Relaxed crystal structures

Zr2SnN4 (Fd-3m), relaxed in r2SCAN+rVV10:
{"group": "Fd-3m", "origin": 2, "cell": {"a": 9.105}, "sites": [["Sn", "8a", 0.125, 0.125, 0.125], ["Zr", "16d", 0.5, 0.5, 0.5], ["N", "32e", 0.258, 0.258, 0.258]]}

Na2ZrSnS4 (P2/c), relaxed in r2SCAN+rVV10:
{"group": "P2/c", "cell": {"a": 6.878, "b": 7.998, "c": 6.743, "beta": 109.96}, "sites": [["Zr", "2e", 0, 0.1261, 0.25], ["Sn", "2e", 0, 0.6232, 0.25], ["Na", "2f", 0.5, 0.3795, 0.25], ["Na", "2f", 0.5, 0.8796, 0.25], ["S", "4g", 0.2181, 0.1138, 0.0019], ["S", "4g", 0.2325, 0.6507, 0.9768]]}

Li2ZrSnS4 (P2/c), relaxed in r2SCAN+D3:
{"group": "P2/c", "cell": {"a": 6.378, "b": 7.915, "c": 6.604, "beta": 110.16}, "sites": [["Zr", "2e", 0, 0.1259, 0.25], ["Sn", "2e", 0, 0.6177, 0.25], ["Li", "2f", 0.5, 0.333, 0.25], ["Li", "2f", 0.5, 0.8757, 0.25], ["S", "4g", 0.2397, 0.1124, 0.0052], ["S", "4g", 0.2555, 0.6521, 0.9796]]}

Ca2ZrSnN4 (P2/c), relaxed in r2SCAN+D3:
{"group": "P2/c", "cell": {"a": 5.856, "b": 6.605, "c": 5.699, "beta": 108.38}, "sites": [["Zr", "2e", 0, 0.119, 0.25], ["Sn", "2e", 0, 0.6229, 0.25], ["Ca", "2f", 0.5, 0.3745, 0.25], ["Ca", "2f", 0.5, 0.8708, 0.25], ["N", "4g", 0.2191, 0.1177, 0.9925], ["N", "4g", 0.2184, 0.6236, 0.9913]]}

Na2ZrSnTe4 (P2/c), relaxed in r2SCAN+rVV10:
{"group": "P2/c", "cell": {"a": 7.758, "b": 8.82, "c": 7.497, "beta": 109.44}, "sites": [["Zr", "2e", 0, 0.1265, 0.25], ["Sn", "2e", 0, 0.6196, 0.25], ["Na", "2f", 0.5, 0.381, 0.25], ["Na", "2f", 0.5, 0.8788, 0.25], ["Te", "4g", 0.2221, 0.1165, -0.0005], ["Te", "4g", 0.2332, 0.6429, 0.9827]]}

K2ZrSnTe4 (P2/c), relaxed in r2SCAN+rVV10:
{"group": "P2/c", "cell": {"a": 8.421, "b": 8.945, "c": 7.604, "beta": 108.28}, "sites": [["Zr", "2e", 0, 0.1279, 0.25], ["Sn", "2e", 0, 0.6214, 0.25], ["K", "2f", 0.5, 0.3787, 0.25], ["K", "2f", 0.5, 0.8791, 0.25], ["Te", "4g", 0.1995, 0.1155, 0.9927], ["Te", "4g", 0.2086, 0.6429, 0.9746]]}

Cs2ZrSnTe4 (P2/c), relaxed in r2SCAN+rVV10:
{"group": "P2/c", "cell": {"a": 9.129, "b": 9.028, "c": 7.665, "beta": 107.03}, "sites": [["Zr", "2e", 0, 0.1284, 0.25], ["Sn", "2e", 0, 0.6228, 0.25], ["Cs", "2f", 0.5, 0.3789, 0.25], ["Cs", "2f", 0.5, 0.8798, 0.25], ["Te", "4g", 0.181, 0.1146, 0.987], ["Te", "4g", 0.1888, 0.6433, 0.9675]]}

Cs2ZrSnTe4 (Pbcm), relaxed in r2SCAN+rVV10:
{"group": "Pbcm", "cell": {"a": 9.039, "b": 7.657, "c": 17.383}, "sites": [["Zr", "4c", 0.1292, 0.25, 0], ["Sn", "4c", 0.6216, 0.25, 0], ["Cs", "4d", 0.3769, 0.0539, 0.25], ["Cs", "4d", 0.881, 0.0953, 0.25], ["Te", "8e", 0.113, 0.925, 0.0903], ["Te", "8e", 0.6443, 0.8995, 0.0963]]}

Cs2ZrSnTe4 (P2/m), relaxed in r2SCAN+rVV10:
{"group": "P2/m", "cell": {"a": 7.862, "b": 4.393, "c": 9.039, "beta": 105.37}, "sites": [["Cs", "1a", 0, 0, 0], ["Cs", "1e", 0.5, 0.5, 0], ["Zr", "1f", 0, 0.5, 0.5], ["Sn", "1g", 0.5, 0, 0.5], ["Te", "2m", 0.213, 0, 0.6823], ["Te", "2n", 0.2494, 0.5, 0.3133]]}

K2ZrSnTe4 (Pbcm), relaxed in r2SCAN+rVV10:
{"group": "Pbcm", "cell": {"a": 8.928, "b": 7.584, "c": 16.09}, "sites": [["Zr", "4c", 0.1292, 0.25, 0], ["Sn", "4c", 0.62, 0.25, 0], ["K", "4d", 0.3769, 0.0583, 0.25], ["K", "4d", 0.8808, 0.0943, 0.25], ["Te", "8e", 0.1144, 0.9245, 0.0989], ["Te", "8e", 0.6435, 0.901, 0.1051]]}
